Relaxed structures from a DFT study of C at the coincidence interface of Mo(110) with N-terminated TiN(111)

They can include metastable forms and reference structures, such as a clean host or a free molecule. Learned potentials proposed many of the starting structures, and made any amorphous part.

A slab (CMo83N52Ti39), relaxed in r2SCAN with the first 40 atoms held:
175
Lattice="7.2762 2.5725 0 -1.819 12.8626 0 0 0 32.88" pbc="T T F"
Ti 1.447 0.794 12.41
Ti 2.827 3.326 12.444
Ti 5.783 3.336 12.438
Ti 1.125 11.125 12.406
Ti 4.052 11.103 12.439
Ti 2.544 13.684 12.387
Ti 5.472 13.695 12.376
Ti -0.108 3.313 12.483
Ti 4.223 5.902 12.506
Ti -0.28 8.522 12.495
Ti 5.615 8.504 12.55
Ti 1.272 5.947 12.568
Ti 2.655 8.497 12.605
N 1.364 2.379 13.618
N 4.292 2.438 13.577
N 1.12 12.862 13.637
N 5.439 15.36 13.578
N 2.763 4.922 13.72
N 5.657 4.893 13.733
N -0.326 10.363 13.742
N 4.077 12.933 13.737
N -0.099 4.889 13.768
N 4.308 7.502 13.803
N 2.532 10.395 13.789
N 5.403 10.395 13.829
N 1.118 7.726 13.937
Mo 1.327 3.854 15.044
Mo 4.039 3.883 15.068
Mo 5.771 6.43 15.09
Mo 2.882 6.502 15.072
Mo 1.113 11.383 15.127
Mo 5.624 13.909 15.115
Mo 2.06 1.147 15.241
Mo 6.667 3.719 15.226
Mo -0.511 8.806 15.199
Mo 3.935 11.397 15.161
Mo 2.918 13.994 15.183
Mo 0.17 6.25 15.302
Mo 4.79 8.903 15.285
Mo 2.164 9.014 15.379
N 1.363 2.516 6.519
N 4.303 2.508 6.507
N 5.698 5.094 6.538
N -0.303 10.194 6.533
N 1.09 12.778 6.503
N 4.032 12.771 6.515
N 5.425 15.36 6.5
N -0.176 5.085 6.577
N 2.76 5.092 6.558
N 1.231 7.635 6.587
N 4.164 7.645 6.587
N 2.635 10.193 6.555
N 5.572 10.198 6.574
Ti -0.105 1.63 7.283
Ti 2.834 1.625 7.273
Ti 1.299 4.21 7.331
Ti 4.235 4.208 7.304
Ti -0.384 11.911 7.28
Ti 2.557 11.912 7.297
Ti 5.498 11.915 7.321
Ti 3.952 14.485 7.273
Ti -0.235 6.782 7.384
Ti 2.702 6.784 7.379
Ti 5.639 6.787 7.359
Ti 1.163 9.346 7.35
Ti 4.104 9.35 7.372
N 1.432 0.797 8.807
N 2.819 3.378 8.849
N 5.766 3.375 8.823
N 1.159 11.055 8.845
N 2.554 13.647 8.806
N 5.497 13.635 8.82
N -0.118 3.372 8.877
N 1.287 5.933 8.917
N 4.218 5.938 8.901
N -0.246 8.485 8.899
N 2.691 8.492 8.92
N 5.625 8.498 8.921
N 4.093 11.053 8.873
Ti 1.372 2.464 9.946
Ti 5.439 15.339 9.95
Ti 4.321 2.474 9.951
Ti 5.705 5.049 9.968
Ti 2.76 5.055 10.001
Ti -0.304 10.201 9.984
Ti 2.642 10.196 10.017
Ti 5.591 10.205 10.049
Ti 1.105 12.768 9.954
Ti 4.034 12.773 9.964
Ti -0.167 5.067 10.06
Ti 1.248 7.635 10.095
Ti 4.176 7.643 10.088
N -0.066 1.634 11.197
N 2.874 1.64 11.173
N 4.272 4.203 11.226
N -0.345 11.934 11.176
N 2.589 11.936 11.207
N 5.526 11.935 11.243
N 3.993 14.505 11.169
N 1.329 4.204 11.272
N -0.211 6.778 11.333
N 2.729 6.773 11.337
N 5.67 6.769 11.3
N 1.194 9.359 11.295
N 4.12 9.353 11.33
Mo 2.98 2.507 17.342
Mo 5.73 2.491 17.339
Mo 0.261 2.511 17.371
Mo 2.098 5.075 17.385
Mo 4.806 5.092 17.382
Mo -0.623 12.759 17.379
Mo 2.093 12.765 17.405
Mo 4.814 12.764 17.422
Mo -0.649 5.049 17.473
Mo 1.175 7.628 17.496
Mo 3.907 7.62 17.479
Mo 0.253 10.209 17.454
Mo 2.997 10.233 17.518
Mo 5.716 10.215 17.485
Mo 2.085 1.207 19.633
Mo 1.202 3.771 19.643
Mo 3.921 3.776 19.617
Mo 6.642 3.778 19.621
Mo 5.742 6.34 19.648
Mo -1.577 11.502 19.648
Mo 0.27 6.345 19.677
Mo 3.005 6.345 19.661
Mo -0.657 8.928 19.683
Mo 2.077 8.923 19.691
Mo 4.812 8.923 19.695
Mo 1.147 11.506 19.669
Mo 3.881 11.504 19.677
Mo 2.974 14.075 19.65
Mo 0.266 2.479 21.861
Mo 2.989 2.476 21.898
Mo 5.717 2.502 21.865
Mo -0.655 5.063 21.877
Mo 2.091 5.062 21.863
Mo 4.805 5.059 21.856
Mo 1.17 7.637 21.899
Mo 3.9 7.637 21.888
Mo 0.267 10.217 21.883
Mo 2.99 10.22 21.903
Mo 5.72 10.214 21.898
Mo -0.635 12.799 21.885
Mo 2.08 12.8 21.894
Mo 4.814 12.797 21.88
Mo 1.131 3.82 24.032
Mo 3.883 3.768 24.098
Mo 6.655 3.799 24.067
Mo 2.996 6.342 24.145
Mo 5.711 6.335 24.118
Mo 0.263 6.357 24.14
Mo 2.073 8.911 24.146
Mo 4.806 8.912 24.145
Mo -1.539 11.512 24.059
Mo 1.16 11.508 24.136
Mo 3.89 11.496 24.124
Mo 3.064 14.092 24.13
Mo 2.161 1.262 24.245
Mo -0.669 8.931 24.151
C 2.334 2.931 25.664
Mo 0.292 2.521 26.197
Mo -0.638 5.041 26.234
Mo 2.16 4.964 26.222
Mo 4.897 5.001 26.238
Mo 0.189 10.228 26.208
Mo 6.876 2.446 26.332
Mo 1.162 7.634 26.262
Mo 3.876 7.584 26.273
Mo 2.968 10.178 26.268
Mo 5.695 10.199 26.258
Mo 2.047 12.568 26.285
Mo 4.714 12.788 26.277
Mo 4.206 2.346 26.417

A slab (Mo83N52Ti39), relaxed in r2SCAN with the first 40 atoms held:
174
Lattice="7.2762 2.5725 0 -1.819 12.8626 0 0 0 32.88" pbc="T T F"
Ti 1.447 0.794 12.41
Ti 2.827 3.326 12.444
Ti 5.783 3.336 12.438
Ti 1.125 11.125 12.406
Ti 4.052 11.103 12.439
Ti 2.544 13.684 12.387
Ti 5.472 13.695 12.376
Ti -0.108 3.313 12.483
Ti 4.223 5.902 12.506
Ti -0.28 8.522 12.495
Ti 5.615 8.504 12.55
Ti 1.272 5.947 12.568
Ti 2.655 8.497 12.605
N 1.364 2.379 13.618
N 4.292 2.438 13.577
N 1.12 12.862 13.637
N 5.439 15.36 13.578
N 2.763 4.922 13.72
N 5.657 4.893 13.733
N -0.326 10.363 13.742
N 4.077 12.933 13.737
N -0.099 4.889 13.768
N 4.308 7.502 13.803
N 2.532 10.395 13.789
N 5.403 10.395 13.829
N 1.118 7.726 13.937
Mo 1.327 3.854 15.044
Mo 4.039 3.883 15.068
Mo 5.771 6.43 15.09
Mo 2.882 6.502 15.072
Mo 1.113 11.383 15.127
Mo 5.624 13.909 15.115
Mo 2.06 1.147 15.241
Mo 6.667 3.719 15.226
Mo -0.511 8.806 15.199
Mo 3.935 11.397 15.161
Mo 2.918 13.994 15.183
Mo 0.17 6.25 15.302
Mo 4.79 8.903 15.285
Mo 2.164 9.014 15.379
N 1.363 2.517 6.519
N 4.303 2.508 6.507
N 5.699 5.094 6.538
N -0.302 10.194 6.533
N 1.09 12.778 6.503
N 4.033 12.771 6.515
N 5.425 15.36 6.5
N -0.176 5.085 6.577
N 2.76 5.092 6.558
N 1.231 7.635 6.587
N 4.165 7.645 6.587
N 2.636 10.193 6.555
N 5.572 10.198 6.574
Ti -0.104 1.63 7.283
Ti 2.834 1.625 7.273
Ti 1.299 4.21 7.331
Ti 4.235 4.208 7.303
Ti -0.384 11.911 7.28
Ti 2.557 11.912 7.297
Ti 5.499 11.915 7.321
Ti 3.953 14.485 7.274
Ti -0.234 6.782 7.385
Ti 2.702 6.784 7.379
Ti 5.639 6.787 7.36
Ti 1.163 9.346 7.35
Ti 4.104 9.35 7.372
N 1.432 0.797 8.807
N 2.82 3.378 8.849
N 5.766 3.375 8.823
N 1.159 11.055 8.845
N 2.554 13.647 8.806
N 5.497 13.635 8.82
N -0.118 3.372 8.877
N 1.287 5.933 8.917
N 4.218 5.938 8.901
N -0.246 8.485 8.899
N 2.691 8.492 8.92
N 5.624 8.498 8.921
N 4.093 11.053 8.874
Ti 1.372 2.464 9.945
Ti 5.439 15.339 9.95
Ti 4.321 2.474 9.95
Ti 5.705 5.049 9.968
Ti 2.761 5.055 10.002
Ti -0.304 10.202 9.984
Ti 2.642 10.195 10.017
Ti 5.591 10.205 10.05
Ti 1.105 12.769 9.954
Ti 4.034 12.773 9.964
Ti -0.167 5.067 10.06
Ti 1.248 7.635 10.095
Ti 4.177 7.643 10.088
N -0.066 1.634 11.197
N 2.874 1.64 11.173
N 4.272 4.203 11.226
N -0.345 11.934 11.176
N 2.589 11.936 11.208
N 5.526 11.935 11.242
N 3.993 14.505 11.169
N 1.329 4.204 11.272
N -0.211 6.778 11.333
N 2.729 6.773 11.337
N 5.67 6.769 11.3
N 1.194 9.359 11.295
N 4.12 9.353 11.33
Mo 2.98 2.508 17.341
Mo 5.728 2.491 17.336
Mo 0.261 2.511 17.37
Mo 2.098 5.075 17.387
Mo 4.807 5.093 17.383
Mo -0.623 12.758 17.377
Mo 2.092 12.764 17.404
Mo 4.816 12.761 17.42
Mo -0.648 5.048 17.473
Mo 1.177 7.626 17.502
Mo 3.91 7.62 17.478
Mo 0.253 10.209 17.453
Mo 2.999 10.23 17.519
Mo 5.719 10.213 17.486
Mo 2.081 1.209 19.632
Mo 1.2 3.771 19.644
Mo 3.921 3.777 19.621
Mo 6.641 3.777 19.625
Mo -1.582 11.499 19.644
Mo 2.975 14.072 19.641
Mo 0.275 6.342 19.679
Mo 3.008 6.34 19.669
Mo 5.744 6.34 19.651
Mo -0.656 8.922 19.683
Mo 2.078 8.919 19.691
Mo 4.816 8.917 19.701
Mo 1.143 11.502 19.666
Mo 3.882 11.499 19.672
Mo 0.259 2.485 21.874
Mo 2.984 2.481 21.88
Mo 5.719 2.497 21.862
Mo -0.637 5.049 21.898
Mo 2.088 5.058 21.872
Mo 4.81 5.056 21.865
Mo 1.177 7.633 21.903
Mo 3.906 7.632 21.892
Mo 0.263 10.215 21.882
Mo 2.989 10.222 21.904
Mo 5.724 10.209 21.896
Mo -0.642 12.802 21.882
Mo 2.087 12.797 21.879
Mo 4.813 12.793 21.875
Mo 2.083 1.207 24.147
Mo 1.212 3.763 24.13
Mo 3.914 3.788 24.055
Mo 6.652 3.758 24.106
Mo 0.275 6.351 24.143
Mo 5.742 6.352 24.113
Mo 2.078 8.92 24.144
Mo 4.815 8.922 24.142
Mo -1.567 11.489 24.057
Mo 1.135 11.513 24.133
Mo 3.884 11.496 24.115
Mo 2.97 14.095 24.109
Mo 3.017 6.347 24.151
Mo -0.665 8.925 24.154
Mo 0.34 2.58 26.196
Mo 4.91 5.012 26.233
Mo -0.616 5.066 26.237
Mo 2.151 5.053 26.213
Mo 0.201 10.223 26.212
Mo 2.966 10.208 26.237
Mo 2.011 12.693 26.2
Mo 4.714 12.834 26.232
Mo 1.178 7.636 26.256
Mo 3.916 7.625 26.26
Mo 5.712 10.221 26.257
Mo 4.461 2.516 26.403
Mo 6.974 2.472 26.4

A slab (CMo82N52Ti39), relaxed in r2SCAN with the first 40 atoms held:
174
Lattice="7.2762 2.5725 0 -1.819 12.8626 0 0 0 32.88" pbc="T T F"
Ti 1.447 0.794 12.41
Ti 2.827 3.326 12.444
Ti 5.783 3.336 12.438
Ti 1.125 11.125 12.406
Ti 4.052 11.103 12.439
Ti 2.544 13.684 12.387
Ti 5.472 13.695 12.376
Ti -0.108 3.313 12.483
Ti 4.223 5.902 12.506
Ti -0.28 8.522 12.495
Ti 5.615 8.504 12.55
Ti 1.272 5.947 12.568
Ti 2.655 8.497 12.605
N 1.364 2.379 13.618
N 4.292 2.438 13.577
N 1.12 12.862 13.637
N 5.439 15.36 13.578
N 2.763 4.922 13.72
N 5.657 4.893 13.733
N -0.326 10.363 13.742
N 4.077 12.933 13.737
N -0.099 4.889 13.768
N 4.308 7.502 13.803
N 2.532 10.395 13.789
N 5.403 10.395 13.829
N 1.118 7.726 13.937
Mo 1.327 3.854 15.044
Mo 4.039 3.883 15.068
Mo 5.771 6.43 15.09
Mo 2.882 6.502 15.072
Mo 1.113 11.383 15.127
Mo 5.624 13.909 15.115
Mo 2.06 1.147 15.241
Mo 6.667 3.719 15.226
Mo -0.511 8.806 15.199
Mo 3.935 11.397 15.161
Mo 2.918 13.994 15.183
Mo 0.17 6.25 15.302
Mo 4.79 8.903 15.285
Mo 2.164 9.014 15.379
N 1.363 2.517 6.519
N 4.303 2.508 6.507
N 5.699 5.094 6.538
N -0.303 10.194 6.533
N 1.09 12.778 6.503
N 4.032 12.771 6.515
N 5.425 15.36 6.5
N -0.176 5.085 6.577
N 2.76 5.092 6.558
N 1.231 7.635 6.587
N 4.165 7.645 6.587
N 2.636 10.193 6.555
N 5.572 10.198 6.574
Ti -0.105 1.63 7.283
Ti 2.834 1.625 7.273
Ti 1.299 4.21 7.331
Ti 4.235 4.208 7.303
Ti -0.384 11.912 7.28
Ti 2.557 11.912 7.297
Ti 5.498 11.915 7.321
Ti 3.953 14.485 7.273
Ti -0.235 6.782 7.385
Ti 2.702 6.784 7.379
Ti 5.639 6.787 7.36
Ti 1.163 9.346 7.35
Ti 4.104 9.35 7.372
N 1.432 0.797 8.807
N 2.82 3.378 8.849
N 5.766 3.375 8.823
N 1.159 11.055 8.845
N 2.554 13.647 8.806
N 5.497 13.635 8.82
N -0.118 3.372 8.877
N 1.287 5.933 8.917
N 4.218 5.938 8.901
N -0.246 8.485 8.899
N 2.691 8.492 8.92
N 5.625 8.498 8.921
N 4.093 11.053 8.873
Ti 1.372 2.464 9.946
Ti 5.439 15.339 9.95
Ti 4.321 2.475 9.951
Ti 5.705 5.049 9.968
Ti 2.76 5.055 10.002
Ti -0.304 10.202 9.984
Ti 2.642 10.196 10.017
Ti 5.59 10.205 10.05
Ti 1.105 12.769 9.954
Ti 4.034 12.773 9.964
Ti -0.167 5.067 10.06
Ti 1.248 7.635 10.095
Ti 4.177 7.643 10.089
N -0.066 1.634 11.197
N 2.874 1.64 11.173
N 4.273 4.204 11.227
N -0.345 11.934 11.176
N 2.589 11.936 11.207
N 5.526 11.936 11.243
N 3.993 14.505 11.169
N 1.329 4.203 11.272
N -0.211 6.778 11.333
N 2.728 6.773 11.337
N 5.67 6.769 11.3
N 1.194 9.359 11.295
N 4.12 9.353 11.33
Mo 2.979 2.506 17.342
Mo 5.729 2.492 17.344
Mo 0.258 2.511 17.378
Mo 2.098 5.071 17.389
Mo 4.807 5.09 17.382
Mo -0.626 12.759 17.376
Mo 2.091 12.767 17.409
Mo 4.812 12.766 17.418
Mo -0.648 5.049 17.468
Mo 1.177 7.624 17.49
Mo 3.909 7.618 17.48
Mo 0.252 10.212 17.455
Mo 2.997 10.232 17.517
Mo 5.718 10.218 17.49
Mo 2.08 1.211 19.634
Mo 1.197 3.769 19.64
Mo 3.919 3.771 19.627
Mo 6.639 3.776 19.625
Mo 2.968 14.075 19.646
Mo 0.276 6.338 19.674
Mo 3.004 6.34 19.662
Mo 5.742 6.332 19.657
Mo -0.659 8.922 19.666
Mo 2.075 8.927 19.69
Mo 4.816 8.916 19.692
Mo -1.583 11.507 19.654
Mo 1.143 11.507 19.668
Mo 3.875 11.51 19.674
Mo 0.266 2.481 21.891
Mo 2.976 2.495 21.895
Mo 5.702 2.486 21.893
Mo 2.091 5.047 21.877
Mo -0.642 5.059 21.874
Mo 4.804 5.053 21.863
Mo 1.175 7.638 21.889
Mo 3.905 7.635 21.878
Mo 0.272 10.233 21.891
Mo 2.993 10.215 21.887
Mo 5.725 10.218 21.875
Mo -0.65 12.807 21.887
Mo 2.076 12.82 21.9
Mo 4.804 12.787 21.861
Mo 1.149 3.792 24.105
Mo 6.589 3.808 24.069
Mo 0.267 6.353 24.122
Mo 2.99 6.352 24.111
Mo 5.702 6.363 24.126
Mo -0.639 8.938 24.113
Mo 2.085 8.916 24.14
Mo 4.824 8.931 24.112
Mo -1.574 11.513 24.065
Mo 1.22 11.511 24.107
Mo 3.892 11.512 24.119
Mo 3.008 14.078 24.136
Mo 3.893 3.749 24.154
Mo 2.089 1.16 24.257
C -0.042 12.319 25.616
Mo 0.24 2.619 26.226
Mo 2.933 2.651 26.231
Mo 2.129 5.079 26.244
Mo 4.827 5.112 26.223
Mo 3.048 10.131 26.213
Mo 5.717 10.213 26.247
Mo 0.123 10.265 26.173
Mo 4.783 12.679 26.202
Mo -0.651 5.087 26.264
Mo 1.146 7.637 26.251
Mo 3.89 7.656 26.266
Mo 5.445 15.385 26.296

A slab (Mo82N52Ti39), relaxed in r2SCAN with the first 40 atoms held:
173
Lattice="7.2762 2.5725 0 -1.819 12.8626 0 0 0 32.88" pbc="T T F"
Ti 1.447 0.794 12.41
Ti 2.827 3.326 12.444
Ti 5.784 3.336 12.438
Ti 1.125 11.125 12.405
Ti 4.052 11.103 12.439
Ti 2.544 13.684 12.387
Ti 5.472 13.695 12.376
Ti -0.108 3.313 12.483
Ti 4.223 5.902 12.506
Ti -0.279 8.522 12.495
Ti 5.615 8.504 12.55
Ti 1.272 5.947 12.568
Ti 2.655 8.497 12.605
N 1.364 2.379 13.618
N 4.292 2.438 13.577
N 1.12 12.861 13.637
N 5.439 15.36 13.578
N 2.763 4.922 13.72
N 5.657 4.893 13.733
N -0.326 10.362 13.742
N 4.077 12.933 13.737
N -0.099 4.889 13.768
N 4.308 7.502 13.803
N 2.532 10.395 13.789
N 5.403 10.395 13.829
N 1.118 7.726 13.937
Mo 1.327 3.854 15.044
Mo 4.04 3.883 15.068
Mo 5.771 6.43 15.09
Mo 2.882 6.503 15.072
Mo 1.113 11.383 15.127
Mo 5.625 13.909 15.115
Mo 2.06 1.147 15.241
Mo 6.667 3.718 15.226
Mo -0.511 8.806 15.199
Mo 3.936 11.397 15.161
Mo 2.918 13.994 15.183
Mo 0.17 6.25 15.302
Mo 4.791 8.903 15.285
Mo 2.165 9.014 15.379
N 1.363 2.516 6.519
N 4.303 2.508 6.507
N 5.698 5.094 6.538
N -0.303 10.194 6.533
N 1.09 12.778 6.503
N 4.032 12.771 6.515
N 5.425 15.36 6.5
N -0.176 5.085 6.577
N 2.76 5.092 6.558
N 1.231 7.635 6.587
N 4.164 7.645 6.587
N 2.636 10.193 6.555
N 5.572 10.198 6.574
Ti -0.105 1.63 7.283
Ti 2.834 1.625 7.273
Ti 1.299 4.21 7.331
Ti 4.235 4.208 7.303
Ti 1.163 9.346 7.35
Ti -0.384 11.911 7.28
Ti 2.557 11.912 7.297
Ti 5.498 11.915 7.321
Ti 3.953 14.485 7.273
Ti -0.235 6.782 7.384
Ti 2.702 6.784 7.379
Ti 5.639 6.787 7.36
Ti 4.104 9.35 7.372
N 1.431 0.797 8.807
N 2.82 3.378 8.849
N 5.766 3.375 8.823
N 1.159 11.055 8.845
N 2.554 13.647 8.806
N 5.497 13.635 8.82
N -0.118 3.372 8.877
N 1.287 5.933 8.917
N 4.218 5.938 8.901
N -0.246 8.485 8.899
N 2.691 8.492 8.92
N 5.624 8.498 8.921
N 4.093 11.053 8.873
Ti 1.372 2.464 9.946
Ti 5.439 15.339 9.949
Ti 4.321 2.474 9.95
Ti 5.705 5.049 9.968
Ti 2.76 5.055 10.002
Ti -0.304 10.202 9.984
Ti 2.642 10.196 10.017
Ti 5.59 10.205 10.049
Ti 1.105 12.768 9.954
Ti 4.034 12.773 9.964
Ti -0.167 5.067 10.06
Ti 1.248 7.635 10.094
Ti 4.177 7.643 10.089
N -0.066 1.634 11.197
N 2.874 1.641 11.173
N 4.272 4.204 11.226
N -0.345 11.934 11.176
N 2.589 11.936 11.207
N 5.525 11.935 11.243
N 3.993 14.505 11.169
N 1.329 4.204 11.272
N -0.211 6.778 11.333
N 2.728 6.773 11.338
N 5.67 6.769 11.3
N 1.194 9.359 11.295
N 4.12 9.353 11.329
Mo 2.986 2.508 17.342
Mo 5.734 2.488 17.342
Mo 0.262 2.51 17.377
Mo 2.104 5.074 17.383
Mo 4.811 5.09 17.383
Mo -0.619 12.755 17.38
Mo 2.095 12.764 17.409
Mo 4.816 12.764 17.42
Mo -0.642 5.047 17.47
Mo 1.182 7.626 17.494
Mo 3.914 7.62 17.479
Mo 0.254 10.21 17.453
Mo 3.001 10.232 17.52
Mo 5.725 10.217 17.489
Mo 2.088 1.205 19.627
Mo 1.209 3.763 19.642
Mo 3.933 3.77 19.62
Mo 6.651 3.774 19.614
Mo 0.283 6.337 19.674
Mo 3.012 6.339 19.66
Mo 5.746 6.335 19.652
Mo -0.658 8.926 19.676
Mo 2.079 8.929 19.694
Mo 4.821 8.918 19.697
Mo -1.572 11.504 19.661
Mo 1.152 11.507 19.671
Mo 3.887 11.505 19.667
Mo 2.984 14.068 19.651
Mo 0.275 2.479 21.868
Mo 2.994 2.479 21.888
Mo 5.721 2.489 21.894
Mo -0.623 5.055 21.869
Mo 2.105 5.051 21.866
Mo 4.832 5.05 21.862
Mo 1.187 7.637 21.882
Mo 3.917 7.63 21.871
Mo 0.275 10.233 21.904
Mo 3.001 10.222 21.892
Mo 5.729 10.218 21.884
Mo -0.645 12.795 21.894
Mo 2.085 12.79 21.893
Mo 4.819 12.8 21.901
Mo 2.108 1.198 24.127
Mo 6.65 3.748 24.133
Mo 1.169 3.771 24.112
Mo 3.896 3.778 24.112
Mo 0.286 6.342 24.112
Mo 5.723 6.349 24.101
Mo 3.005 6.35 24.11
Mo -0.615 8.921 24.119
Mo 2.114 8.925 24.12
Mo 4.843 8.918 24.107
Mo 1.164 11.508 24.136
Mo 3.899 11.529 24.144
Mo 2.986 14.069 24.147
Mo -1.528 11.502 24.154
Mo 5.708 2.508 26.15
Mo 0.248 2.584 26.206
Mo 3.022 2.609 26.168
Mo 2.145 5.07 26.241
Mo 4.857 5.114 26.234
Mo 1.149 7.632 26.241
Mo 0.257 10.093 26.173
Mo 3.04 10.116 26.208
Mo 5.708 10.161 26.234
Mo 4.849 12.768 26.155
Mo -0.613 5.06 26.253
Mo 3.909 7.636 26.254

A slab (CMo83N52Ti39), relaxed in r2SCAN with the first 40 atoms held:
175
Lattice="7.2762 2.5725 0 -1.819 12.8626 0 0 0 32.88" pbc="T T F"
Ti 1.447 0.794 12.41
Ti 2.827 3.326 12.444
Ti 5.783 3.336 12.438
Ti 1.125 11.125 12.406
Ti 4.052 11.103 12.439
Ti 2.544 13.684 12.387
Ti 5.472 13.695 12.376
Ti -0.108 3.313 12.483
Ti 4.223 5.902 12.506
Ti -0.28 8.522 12.495
Ti 5.615 8.504 12.55
Ti 1.272 5.947 12.568
Ti 2.655 8.497 12.605
N 1.364 2.379 13.618
N 4.292 2.438 13.577
N 1.12 12.862 13.637
N 5.439 15.36 13.578
N 2.763 4.922 13.72
N 5.657 4.893 13.733
N -0.326 10.363 13.742
N 4.077 12.933 13.737
N -0.099 4.889 13.768
N 4.308 7.502 13.803
N 2.532 10.395 13.789
N 5.403 10.395 13.829
N 1.118 7.726 13.937
Mo 1.327 3.854 15.044
Mo 4.039 3.883 15.068
Mo 5.771 6.43 15.09
Mo 2.882 6.502 15.072
Mo 1.113 11.383 15.127
Mo 5.624 13.909 15.115
Mo 2.06 1.147 15.241
Mo 6.667 3.719 15.226
Mo -0.511 8.806 15.199
Mo 3.935 11.397 15.161
Mo 2.918 13.994 15.183
Mo 0.17 6.25 15.302
Mo 4.79 8.903 15.285
Mo 2.164 9.014 15.379
C 2.679 7.755 6.028
N 1.468 7.673 6.28
N 3.897 7.697 6.26
N 1.362 2.529 6.504
N 4.309 2.52 6.5
N 5.692 5.13 6.534
N 1.094 12.798 6.495
N 4.057 12.784 6.51
N 5.432 15.376 6.489
N -0.208 5.11 6.572
N -0.258 10.195 6.551
N 2.65 10.224 6.611
N 5.583 10.182 6.598
N 2.762 5.129 6.669
Ti -0.096 1.632 7.296
Ti 2.837 1.639 7.289
Ti 4.251 4.179 7.346
Ti -0.382 11.954 7.298
Ti 2.563 11.976 7.327
Ti 5.512 11.958 7.347
Ti 3.962 14.502 7.288
Ti 1.29 4.184 7.356
Ti 5.685 6.745 7.399
Ti -0.287 6.76 7.445
Ti 1.152 9.479 7.495
Ti 4.1 9.484 7.521
Ti 2.731 6.607 7.814
N 1.421 0.796 8.774
N -0.14 3.39 8.807
N 2.814 3.369 8.839
N 5.755 3.379 8.797
N -0.202 8.479 8.848
N 5.621 8.51 8.83
N 1.158 11.06 8.817
N 4.105 11.061 8.843
N 2.554 13.644 8.784
N 5.497 13.632 8.799
N 1.263 5.936 8.906
N 4.238 5.947 8.885
N 2.707 8.482 8.892
Ti 1.363 2.471 9.954
Ti 4.316 2.474 9.963
Ti 5.688 5.067 9.993
Ti -0.317 10.205 10.015
Ti 1.096 12.765 9.962
Ti 4.032 12.772 9.974
Ti 5.43 15.349 9.96
Ti 2.769 5.035 10.094
Ti -0.149 5.094 10.077
Ti 4.196 7.683 10.145
Ti 2.65 10.188 10.081
Ti 5.617 10.222 10.086
Ti 1.25 7.661 10.155
N -0.072 1.632 11.191
N 2.864 1.639 11.168
N 4.278 4.191 11.244
N -0.35 11.939 11.177
N 2.587 11.943 11.21
N 3.99 14.503 11.166
N 1.318 4.191 11.288
N -0.211 6.784 11.347
N 5.684 6.771 11.306
N 1.19 9.37 11.312
N 4.126 9.367 11.345
N 5.523 11.942 11.25
N 2.741 6.782 11.351
Mo 2.983 2.507 17.337
Mo 5.73 2.489 17.341
Mo 0.26 2.512 17.374
Mo 2.101 5.076 17.388
Mo 4.809 5.093 17.383
Mo -0.622 12.757 17.374
Mo 2.095 12.764 17.407
Mo 4.817 12.763 17.418
Mo -0.644 5.049 17.469
Mo 1.177 7.624 17.496
Mo 3.909 7.619 17.483
Mo 0.257 10.208 17.454
Mo 3.002 10.23 17.52
Mo 5.72 10.216 17.493
Mo 2.086 1.21 19.627
Mo 1.204 3.774 19.638
Mo 3.926 3.778 19.626
Mo 6.645 3.78 19.619
Mo 2.98 14.073 19.646
Mo 0.278 6.34 19.682
Mo 3.011 6.343 19.664
Mo 5.743 6.339 19.655
Mo -0.657 8.919 19.678
Mo 2.082 8.923 19.695
Mo 4.82 8.914 19.697
Mo -1.576 11.505 19.652
Mo 1.148 11.502 19.663
Mo 3.885 11.505 19.679
Mo 0.264 2.488 21.862
Mo 2.987 2.493 21.877
Mo 5.713 2.487 21.882
Mo -0.633 5.06 21.89
Mo 2.097 5.051 21.887
Mo 4.818 5.06 21.866
Mo 1.185 7.633 21.895
Mo 3.914 7.633 21.898
Mo 0.271 10.222 21.883
Mo 2.999 10.213 21.888
Mo 5.727 10.221 21.902
Mo -0.649 12.792 21.865
Mo 2.089 12.809 21.882
Mo 4.819 12.795 21.886
Mo 2.109 1.193 24.103
Mo 1.197 3.783 24.11
Mo 3.943 3.768 24.126
Mo 6.646 3.795 24.051
Mo 0.274 6.351 24.139
Mo 3.008 6.351 24.14
Mo 5.75 6.351 24.15
Mo -0.656 8.922 24.116
Mo 4.813 8.921 24.144
Mo -1.573 11.529 24.121
Mo 1.164 11.49 24.061
Mo 3.87 11.516 24.134
Mo 2.997 14.074 24.146
Mo 2.071 8.925 24.155
Mo 0.364 2.441 26.23
Mo 3.073 2.579 26.187
Mo 2.118 5.071 26.235
Mo 4.884 5.059 26.211
Mo 2.936 10.224 26.215
Mo 5.7 10.208 26.236
Mo 0.175 10.26 26.236
Mo 4.748 12.689 26.201
Mo -0.627 5.056 26.26
Mo 1.176 7.649 26.258
Mo 3.915 7.638 26.258
Mo 0.603 12.762 26.401
Mo 5.368 15.385 26.406
